Relaxed structures: P42/mnm ZnF2(100) on I41/amd HfSiO4(110)

2 cells of ZnF2(100) on 1 of HfSiO4(110), with [011] along [1-1-1]; the film is strained by −1.0% and −4.8% in the plane and +4.1% along its normal. The learned potential PET-MAD placed the film on the substrate, for up to three pairs of terminations. DFT then relaxed up to 6 Å on each side of the interface, with the rest of the substrate held and the rest of the film rigid, and the same atoms of each slab alone.

The interface (32 F, 8 Hf, 32 O, 8 Si and 16 Zn atoms), relaxed in r2SCAN+rVV10:
96
Lattice="5.5123 0 0 -2.2875 5.0152 0 0 0 51.2" pbc="T T F"
O 4.168 1.078 6.73
O -0.925 3.926 6.714
Si -1.143 2.507 7.511
Hf 0.467 5.013 7.772
O 3.02 2.213 8.463
O 0.192 2.814 8.481
O 1.317 0.427 9.157
O 1.898 4.593 9.168
Si 5.511 0.001 10.012
Hf 1.612 2.509 9.979
O -0.131 1.361 10.869
O 3.36 3.653 10.864
O 2.62 1.363 11.457
O 0.606 3.65 11.46
Si 2.756 0 12.322
Hf -1.144 2.508 12.322
O 4.06 0.442 13.179
O -0.835 4.574 13.179
O 0.308 2.066 13.782
O 2.916 2.949 13.782
Hf 0 0 14.64
Si 1.612 2.508 14.64
O 1.752 1.138 15.498
O 1.473 3.877 15.498
O 4.508 1.138 16.1
O -1.283 3.877 16.1
Hf 2.756 0 16.958
Si -1.144 2.508 16.958
O 3.064 2.066 17.816
O 0.16 2.949 17.816
O 1.304 0.442 18.418
O 1.921 4.574 18.418
Si 0 0 19.276
Hf 1.612 2.508 19.276
O -0.145 1.37 20.13
O 3.365 3.651 20.142
O 2.607 1.371 20.747
O 0.603 3.654 20.729
Si 2.755 0 21.593
Hf -1.137 2.506 21.608
O 4.072 0.435 22.435
O -0.822 4.564 22.471
O 0.345 2.064 23.038
O 2.937 2.926 23.096
Hf 5.501 0 23.881
Si 1.617 2.5 23.969
O 1.684 1.131 24.835
O 1.505 3.895 24.785
F 4.51 1.263 25.187
F -1.421 3.874 25.419
Zn 0.361 4.912 26.009
Zn 4.233 2.378 26.741
F 0.217 3.355 27.394
F 3.731 0.672 27.537
F 1.036 0.746 27.712
F 2.862 3.204 27.849
Zn 1.311 2.376 28.808
Zn 2.859 4.942 28.844
F -0.335 1.709 29.763
F 1.343 4.115 29.85
F 2.462 1.636 30.269
F -1.453 4.184 30.286
Zn 4.038 2.41 31.257
Zn 0.138 4.917 31.257
F 4.005 0.663 32.236
F 0.105 3.17 32.236
F 1.25 0.662 32.717
F 2.862 3.169 32.717
Zn 1.282 2.409 33.695
Zn 2.895 4.916 33.695
F -0.296 1.646 34.674
F 1.316 4.154 34.674
F 2.458 1.648 35.155
F -1.441 4.156 35.155
Zn 4.038 2.41 36.133
Zn 0.138 4.917 36.133
F 4.005 0.663 37.112
F 0.105 3.17 37.112
F 1.25 0.662 37.593
F 2.862 3.169 37.593
Zn 1.282 2.409 38.571
Zn 2.895 4.916 38.571
F -0.345 1.683 39.492
F 1.267 4.19 39.492
F 2.409 1.685 40.094
F -1.491 4.193 40.094
Zn 4.047 2.405 41.008
Zn 0.147 4.912 41.008
F 4.108 0.593 41.884
F 0.208 3.1 41.884
F 1.394 0.566 42.597
F 3.006 3.074 42.597
Zn 1.267 2.421 43.453
Zn 2.879 4.928 43.453
F -0.068 1.507 44.47
F 1.545 4.014 44.47

The strained slab of P42/mnm ZnF2(100) alone (32 F and 16 Zn atoms), relaxed in r2SCAN+rVV10:
48
Lattice="5.5123 0 0 -2.2875 5.0152 0 0 0 33.6" pbc="T T F"
F 2.701 1.5 7.247
F -1.19 4.002 7.241
Zn 4.038 2.413 8.262
Zn 0.137 4.921 8.263
F 4.166 0.558 9.117
F 0.263 3.067 9.122
F 1.366 0.586 9.831
F 2.979 3.093 9.83
Zn 1.307 2.397 10.707
Zn 2.92 4.905 10.706
F -0.333 1.679 11.62
F 1.279 4.188 11.619
F 2.427 1.675 12.223
F -1.473 4.183 12.223
Zn 4.054 2.402 13.146
Zn 0.154 4.909 13.146
F 4.02 0.654 14.124
F 0.12 3.162 14.124
F 1.265 0.654 14.606
F 2.878 3.161 14.606
Zn 1.298 2.4 15.583
Zn 2.91 4.908 15.583
F -0.281 1.638 16.562
F 1.332 4.146 16.562
F 2.474 1.64 17.043
F -1.426 4.147 17.043
Zn 4.054 2.402 18.022
Zn 0.154 4.909 18.022
F 4.02 0.654 19.001
F 0.12 3.162 19.001
F 1.265 0.654 19.482
F 2.878 3.161 19.482
Zn 1.298 2.4 20.46
Zn 2.91 4.908 20.46
F -0.33 1.675 21.38
F 1.283 4.182 21.38
F 2.424 1.677 21.982
F -1.476 4.185 21.982
Zn 4.063 2.397 22.897
Zn 0.163 4.904 22.897
F 4.123 0.584 23.773
F 0.223 3.092 23.773
F 1.409 0.558 24.486
F 3.022 3.065 24.486
Zn 1.282 2.413 25.342
Zn 2.895 4.92 25.342
F -0.052 1.498 26.359
F 1.56 4.006 26.359
